Relaxed surfaces of Cs8Sb19Ga27 (R3)

Miller indices refer to the conventional cell with roughly a = 16.1 Å, c = 19.8 Å. A slab's termination, or an adsorbate's site, needn't be the most stable one. Unless it was free, the lattice is the bulk crystal's, which may come from another functional.

A (10-11) slab (8 Cs, 27 Ga and 19 Sb atoms), relaxed in r2SCAN+rVV10 with the first 21 atoms held:
54
Lattice="11.5097 0 0 -0.0062 11.5097 0 0 0 26.6085" pbc="T T F"
Ga 5.62 2.331 11.047
Ga 5.712 9.152 11.095
Cs 2.907 0.014 12.543
Cs 8.599 0.021 12.491
Sb 0.018 2.89 12.547
Cs 5.731 5.776 12.545
Sb 2.216 7.095 12.53
Ga 2.354 4.326 12.564
Sb 9.265 7.107 12.551
Ga 11.501 8.607 12.562
Ga 9.176 4.277 12.659
Sb 5.727 2.242 13.877
Sb 5.743 9.291 13.865
Ga 3.519 3.64 14.654
Ga 7.792 3.753 14.67
Ga 3.567 7.938 14.707
Ga 0.148 1.421 14.838
Ga 7.865 7.886 14.757
Sb 11.487 10.187 14.758
Ga 5.716 0.005 15.377
Cs 11.491 5.775 15.372
Ga 8.113 11.446 8.63
Ga 3.23 0.055 8.684
Sb 2.093 2.35 8.691
Sb 9.437 9.169 8.651
Sb 4.324 5.667 8.797
Ga 9.398 1.93 9.208
Ga 2.303 9.363 9.228
Ga 6.839 6.022 9.377
Cs 0.126 5.741 9.502
Sb 5.708 11.482 9.73
Ga 0.082 1.514 10.198
Sb 7.896 3.706 10.348
Ga 3.712 7.745 10.343
Sb 0.013 10.208 10.345
Ga 7.866 8.02 10.446
Ga 3.574 3.696 10.464
Ga 7.288 5.791 15.988
Ga 2.186 2.131 16.095
Sb 9.366 2.124 16.061
Sb 4.419 5.759 16.074
Ga 2.176 9.377 16.146
Ga 9.285 9.42 16.061
Sb 3.555 0.002 17.013
Sb 7.878 11.458 17.068
Ga 10.198 7.905 17.846
Ga 2.431 5.775 17.868
Ga 10.286 3.814 17.977
Cs 5.701 2.889 18.075
Cs 5.665 8.61 18.175
Sb 1.369 3.452 18.381
Sb 8.649 5.801 18.397
Sb 1.314 8.043 18.39
Cs 0.028 -0.001 18.624

A (10-11) slab (8 Cs, 27 Ga and 19 Sb atoms), relaxed in r2SCAN+rVV10 with the first 16 atoms held:
54
Lattice="11.5097 0 0 -0.0062 11.5097 0 0 0 27.85" pbc="T T F"
Ga 9.352 9.282 11.748
Sb 9.384 2.189 11.754
Ga 2.168 9.336 11.77
Sb 3.526 0.012 12.615
Sb 7.935 11.418 12.616
Ga 10.088 8.065 13.789
Sb 1.324 3.569 13.851
Ga 2.903 5.789 13.943
Sb 8.619 5.774 13.919
Cs -0.005 11.508 13.941
Cs 5.79 2.908 13.96
Sb 1.323 7.985 13.955
Cs 5.735 8.599 13.953
Ga 10.019 3.454 14.078
Ga 8.055 0.137 15.431
Ga 3.438 11.357 15.359
Cs 5.754 5.719 7.742
Sb 0.024 3.01 8.116
Sb 2.291 7.095 8.112
Sb 9.224 7.076 8.096
Cs 2.88 11.448 8.125
Ga 11.503 8.161 8.629
Ga 2.117 4.5 8.718
Ga 9.446 4.495 8.668
Sb 5.781 2.133 9.41
Sb 5.777 9.342 9.405
Ga 7.727 3.679 10.293
Ga 7.837 7.909 10.297
Ga 3.651 7.96 10.316
Ga 0.155 1.53 10.395
Ga 3.735 3.565 10.366
Sb 11.481 10.199 10.373
Ga 5.725 11.478 11.017
Cs 11.456 5.8 11.3
Ga 7.189 5.808 11.576
Ga 2.208 2.153 11.7
Sb 4.444 5.776 11.735
Ga 9.281 2.21 16.087
Sb 9.381 9.345 16.093
Ga 2.127 9.368 16.104
Sb 2.227 2.187 16.172
Sb 4.368 5.699 16.227
Ga 7.196 5.784 16.313
Sb 5.72 11.427 16.794
Ga 11.365 1.237 17.02
Cs 0.006 5.78 17
Ga 3.929 8.177 17.25
Ga 7.387 8.06 17.393
Ga 5.678 2.585 17.601
Sb 0.112 10.133 17.692
Sb 8.045 3.745 17.852
Ga 3.531 3.788 17.998
Ga 5.651 9.283 18.585
Cs 8.516 0.124 19.427

A (10-11) slab (8 Cs, 27 Ga and 19 Sb atoms), relaxed in r2SCAN+rVV10 with the first 16 atoms held:
54
Lattice="11.5097 0 0 -0.0062 11.5097 0 0 0 27.85" pbc="T T F"
Ga 9.352 9.282 11.748
Sb 9.384 2.189 11.754
Ga 2.168 9.336 11.77
Sb 3.526 0.012 12.615
Sb 7.935 11.418 12.616
Ga 10.088 8.065 13.789
Sb 1.324 3.569 13.851
Ga 2.903 5.789 13.943
Sb 8.619 5.774 13.919
Cs -0.005 11.508 13.941
Cs 5.79 2.908 13.96
Sb 1.323 7.985 13.955
Cs 5.735 8.599 13.953
Ga 10.019 3.454 14.078
Ga 8.055 0.137 15.431
Ga 3.438 11.357 15.359
Cs 5.753 5.738 7.764
Sb 0.016 3.003 8.128
Sb 2.283 7.094 8.133
Sb 9.22 7.08 8.121
Cs 2.88 11.444 8.131
Ga 11.495 8.171 8.636
Ga 2.097 4.499 8.739
Ga 9.432 4.49 8.69
Sb 5.767 2.145 9.438
Sb 5.773 9.334 9.423
Ga 7.711 3.689 10.328
Ga 7.833 7.906 10.334
Ga 3.65 7.964 10.33
Ga 0.146 1.518 10.399
Ga 3.723 3.576 10.385
Sb 11.48 10.205 10.391
Ga 5.727 11.476 11.022
Cs 11.457 5.805 11.302
Ga 7.188 5.81 11.571
Ga 2.194 2.145 11.7
Sb 4.442 5.778 11.736
Ga 9.29 2.202 16.086
Ga 2.156 9.344 16.106
Sb 9.351 9.332 16.103
Sb 2.199 2.175 16.174
Sb 4.379 5.757 16.214
Ga 7.231 5.802 16.343
Sb 5.737 11.414 16.794
Ga 11.341 1.187 17.039
Cs 0.018 5.803 16.968
Ga 4.02 8.24 17.293
Ga 7.297 8.08 17.431
Ga 5.836 2.478 17.64
Sb 0.116 10.085 17.685
Ga 3.716 3.711 17.793
Sb 8.112 3.742 17.888
Ga 5.652 9.352 18.757
Cs 8.547 0.079 19.464

A (11-20) slab (16 Cs, 54 Ga and 38 Sb atoms), relaxed in r2SCAN+rVV10 with the first 50 atoms held:
108
Lattice="11.5097 0 0 0.0124 16.2815 0 0 0 32.6644" pbc="T T F"
Ga 0.132 3.487 12.894
Ga 5.884 4.661 12.908
Ga 2.328 7.178 13.144
Ga 8.06 0.885 13.173
Ga 9.149 7.144 13.245
Ga 3.448 1.14 13.327
Sb 9.318 3.044 14.237
Ga 3.638 11.213 14.211
Ga 2.089 2.952 14.283
Sb 3.602 5.09 14.283
Ga 7.895 5.268 14.257
Cs 5.772 8.157 14.283
Ga 7.936 11.215 14.283
Ga 2.158 13.146 14.26
Ga 9.341 13.2 14.283
Cs 11.515 16.271 14.283
Sb 2.239 9.102 15.221
Sb 9.288 9.079 15.227
Sb 3.574 15.271 15.156
Sb 7.99 15.343 15.23
Sb 5.76 11.576 15.835
Sb 0.016 12.841 15.837
Cs 5.713 2.06 16.326
Cs 0.016 6.092 16.27
Ga 11.512 10.171 16.273
Ga 5.793 14.218 16.338
Ga 1.484 2.53 16.629
Sb 7.102 5.661 16.786
Ga 4.272 5.802 16.799
Sb 10.18 2.451 16.87
Ga 3.749 8.202 17.242
Ga 7.882 8.21 17.357
Ga 9.322 16.221 17.38
Sb 2.131 16.275 17.378
Ga 5.792 9.52 17.696
Ga 11.361 14.839 17.72
Cs 8.602 12.221 18.349
Sb 2.884 4.059 18.381
Ga 8.601 4.086 18.375
Cs 2.911 12.189 18.39
Sb 11.42 9.719 18.96
Sb 5.783 14.739 18.98
Ga 9.283 8.104 19.346
Sb 2.19 8.088 19.371
Ga 7.99 16.278 19.418
Ga 3.706 0.087 19.487
Sb 7.087 2.491 19.925
Sb 10.181 5.648 19.919
Ga 4.318 2.418 20.045
Ga 1.415 5.587 20.093
Cs 5.8 9.754 8.316
Sb 7.089 13.513 8.437
Sb 10.213 10.695 8.57
Ga 3.429 0.076 8.675
Sb 2.39 7.983 8.916
Ga 1.285 10.369 9.075
Ga 4.569 14.176 9.108
Ga 9.463 8.402 9.547
Ga 7.675 15.807 9.524
Ga 0.081 7.235 9.858
Ga 5.424 0.731 9.967
Sb 2.93 12.198 10.223
Ga 8.652 12.176 10.199
Cs 2.918 4.054 10.276
Cs 8.643 4.181 10.256
Sb 11.457 1.728 10.707
Sb 5.73 6.432 10.752
Sb 2.225 16.271 11.127
Ga 9.422 0.064 11.239
Ga 7.8 8.029 11.288
Ga 3.702 8.146 11.282
Sb 10.197 13.813 11.734
Sb 7.086 10.599 11.786
Ga 4.308 10.503 11.888
Ga 1.431 13.756 11.905
Sb 5.779 1.987 12.329
Sb 11.507 6.145 12.317
Cs 11.497 10.311 12.473
Cs 5.818 14.005 12.47
Cs 5.767 6.127 20.216
Cs 0.04 2.029 20.257
Sb 5.795 10.129 20.351
Sb 0.016 14.297 20.378
Ga 11.509 11.639 21.031
Ga 5.75 12.763 21.033
Ga 8.107 9.036 21.347
Ga 2.379 15.324 21.308
Ga 9.25 15.432 21.388
Ga 3.579 9.082 21.489
Ga 2.303 11.149 21.878
Ga 8.053 13.302 21.885
Ga 3.621 3.031 22.445
Ga 2.182 5.103 22.441
Ga 7.926 3.06 22.467
Ga 9.381 5.123 22.476
Sb 9.351 11.164 22.49
Sb 3.606 13.252 22.542
Cs 5.822 16.145 22.976
Cs 0.076 8.314 23.21
Sb 2.285 0.855 23.355
Sb 9.263 0.883 23.43
Sb 3.544 7.231 23.397
Sb 8.064 7.29 23.396
Ga 0.04 2.092 23.643
Ga 5.833 6.033 23.635
Sb 5.758 3.489 24.028
Sb 0.047 4.639 24.01
Cs 0.075 14.115 24.308

A (11-20) slab (16 Cs, 54 Ga and 38 Sb atoms), relaxed in r2SCAN+rVV10 with the first 50 atoms held:
108
Lattice="11.5097 0 0 0.0124 16.2815 0 0 0 32.6644" pbc="T T F"
Ga 0.132 3.487 12.894
Ga 5.884 4.661 12.908
Ga 2.328 7.178 13.144
Ga 8.06 0.885 13.173
Ga 9.149 7.144 13.245
Ga 3.448 1.14 13.327
Sb 9.318 3.044 14.237
Ga 3.638 11.213 14.211
Ga 2.089 2.952 14.283
Sb 3.602 5.09 14.283
Ga 7.895 5.268 14.257
Cs 5.772 8.157 14.283
Ga 7.936 11.215 14.283
Ga 2.158 13.146 14.26
Ga 9.341 13.2 14.283
Cs 11.515 16.271 14.283
Sb 2.239 9.102 15.221
Sb 9.288 9.079 15.227
Sb 3.574 15.271 15.156
Sb 7.99 15.343 15.23
Sb 5.76 11.576 15.835
Sb 0.016 12.841 15.837
Cs 5.713 2.06 16.326
Cs 0.016 6.092 16.27
Ga 11.512 10.171 16.273
Ga 5.793 14.218 16.338
Ga 1.484 2.53 16.629
Sb 7.102 5.661 16.786
Ga 4.272 5.802 16.799
Sb 10.18 2.451 16.87
Ga 3.749 8.202 17.242
Ga 7.882 8.21 17.357
Ga 9.322 16.221 17.38
Sb 2.131 16.275 17.378
Ga 5.792 9.52 17.696
Ga 11.361 14.839 17.72
Cs 8.602 12.221 18.349
Sb 2.884 4.059 18.381
Ga 8.601 4.086 18.375
Cs 2.911 12.189 18.39
Sb 11.42 9.719 18.96
Sb 5.783 14.739 18.98
Ga 9.283 8.104 19.346
Sb 2.19 8.088 19.371
Ga 7.99 16.278 19.418
Ga 3.706 0.087 19.487
Sb 7.087 2.491 19.925
Sb 10.181 5.648 19.919
Ga 4.318 2.418 20.045
Ga 1.415 5.587 20.093
Cs 5.804 9.791 8.311
Sb 7.104 13.557 8.454
Sb 10.219 10.705 8.576
Ga 3.395 0.113 8.705
Sb 2.393 8 8.92
Ga 1.293 10.391 9.083
Ga 4.579 14.228 9.103
Ga 7.683 15.867 9.515
Ga 9.469 8.413 9.555
Ga 5.444 0.776 9.906
Ga 0.086 7.24 9.857
Cs 8.637 4.176 10.25
Sb 2.944 12.22 10.225
Ga 8.657 12.193 10.201
Cs 2.913 4.051 10.265
Sb 11.445 1.723 10.72
Sb 5.729 6.439 10.755
Sb 2.202 16.274 11.143
Ga 9.421 0.053 11.243
Ga 7.799 8.036 11.29
Ga 3.703 8.154 11.284
Sb 10.201 13.814 11.747
Sb 7.087 10.608 11.785
Ga 4.311 10.515 11.888
Ga 1.433 13.762 11.916
Sb 5.774 1.985 12.312
Sb 11.506 6.147 12.317
Cs 11.504 10.316 12.477
Cs 5.821 14.022 12.463
Cs 5.782 6.135 20.207
Cs 0.068 2.018 20.256
Sb 5.796 10.127 20.35
Sb 0.029 14.281 20.372
Ga 0.011 11.626 21.026
Ga 5.76 12.762 21.025
Ga 8.107 9.043 21.349
Ga 2.389 15.313 21.313
Ga 9.264 15.411 21.375
Ga 3.59 9.068 21.497
Ga 2.306 11.13 21.874
Ga 8.058 13.283 21.871
Ga 2.196 5.077 22.407
Ga 3.664 2.992 22.482
Ga 7.925 3.035 22.476
Ga 9.394 5.107 22.474
Sb 9.367 11.154 22.502
Sb 3.615 13.235 22.53
Cs 5.847 16.099 23.032
Cs 0.086 8.27 23.074
Sb 2.313 0.812 23.389
Sb 9.292 0.862 23.408
Sb 3.565 7.183 23.378
Sb 8.069 7.27 23.388
Ga 0.074 2.054 23.64
Ga 5.852 5.989 23.648
Sb 0.069 4.601 23.998
Sb 5.785 3.447 24.077
Cs 0.086 14.08 24.302

A (01-12) slab (16 Cs, 54 Ga and 38 Sb atoms), relaxed in r2SCAN+rVV10 with the first 50 atoms held:
108
Lattice="11.5097 0 0 0 16.2727 0 0 0 32.708" pbc="T T F"
Sb 5.733 12.833 12.775
Ga 0.154 11.573 12.874
Sb 7.942 9.009 13.306
Ga 2.361 15.235 13.32
Sb 3.526 9.083 13.379
Ga 9.182 15.133 13.354
Cs 5.737 0 14.333
Ga 2.227 5.063 14.28
Sb 9.319 5.087 14.264
Cs 0.001 8.136 14.306
Ga 2.194 11.233 14.257
Sb 9.384 11.231 14.31
Ga 3.526 13.271 14.314
Ga 7.761 2.958 14.378
Ga 3.628 3.074 14.386
Ga 7.798 13.34 14.404
Ga 3.444 7.026 15.202
Sb 2.222 0.943 15.256
Sb 9.271 0.937 15.279
Ga 8.055 7.18 15.457
Ga 5.718 3.413 15.696
Sb 0.09 4.676 15.895
Ga 11.507 1.99 16.347
Sb 5.734 6.079 16.334
Cs 11.497 14.273 16.331
Cs 5.79 10.179 16.377
Ga 7.185 13.898 16.735
Ga 10.019 10.482 16.847
Sb 1.324 10.723 16.768
Sb 4.416 13.778 16.808
Ga 9.414 8.136 17.269
Ga 3.573 0 17.391
Sb 2.185 8.09 17.361
Ga 7.871 16.2 17.389
Sb 5.75 1.552 17.752
Ga 11.371 6.747 17.804
Cs 2.907 4.065 18.397
Cs 8.599 4.107 18.365
Ga 2.903 12.228 18.403
Sb 8.619 12.234 18.376
Sb 11.493 1.554 19.017
Ga 5.62 6.761 18.978
Ga 9.352 16.249 19.322
Ga 2.168 0 19.376
Sb 7.901 8.136 19.407
Ga 3.609 8.11 19.585
Ga 10.088 13.946 19.904
Sb 4.402 10.639 19.978
Sb 1.323 13.772 19.965
Ga 7.231 10.651 20.119
Cs 0.114 6.364 8.291
Sb 1.252 2.629 8.495
Sb 4.402 5.552 8.615
Ga 9.108 16.026 8.715
Sb 2.152 16.256 8.936
Ga 10.199 1.952 9.135
Ga 6.967 5.833 9.063
Sb 5.688 9.862 9.513
Ga 3.936 7.896 9.654
Ga 7.659 8.156 9.659
Ga 11.257 15.539 9.885
Ga 2.837 4 10.203
Sb 8.626 4.042 10.199
Cs 2.815 12.509 10.184
Cs 8.678 12.383 10.296
Sb 0.039 9.863 10.706
Ga 5.561 15.097 11.124
Sb 7.951 0.006 11.21
Ga 9.53 8.193 11.241
Ga 3.366 0.05 11.293
Ga 2.084 8.203 11.255
Ga 10.085 5.797 11.732
Sb 4.376 2.465 11.801
Sb 1.33 5.649 11.813
Ga 7.204 2.487 11.953
Ga 5.712 10.179 12.195
Sb 0.017 14.284 12.336
Cs 0.107 2.1 12.405
Cs 5.664 5.871 12.546
Cs 5.788 14.259 20.129
Cs 0.007 10.05 20.243
Ga 5.707 2.065 20.377
Sb 0.036 6.095 20.471
Sb 5.696 4.695 20.917
Ga 0.018 3.428 21.122
Sb 7.965 0.935 21.408
Sb 3.557 0.894 21.49
Ga 2.383 7.115 21.494
Ga 9.306 7.205 21.51
Ga 2.348 3.254 21.98
Ga 8.078 5.132 21.999
Sb 9.434 13.142 22.381
Ga 7.871 11.011 22.506
Ga 3.533 11.127 22.544
Ga 2.045 13.072 22.451
Ga 3.566 5.206 22.608
Cs 0.069 0.077 22.825
Sb 9.362 3.014 22.784
Cs 5.739 8.073 22.923
Ga 3.603 14.93 23.056
Ga 7.751 15.104 23.089
Ga 5.742 11.858 23.442
Sb 2.255 8.976 23.511
Sb 9.24 8.969 23.561
Ga 0.014 10.174 23.738
Sb 0.047 12.779 24.207
Cs 5.67 2.372 24.343
Sb 5.727 14.348 24.506
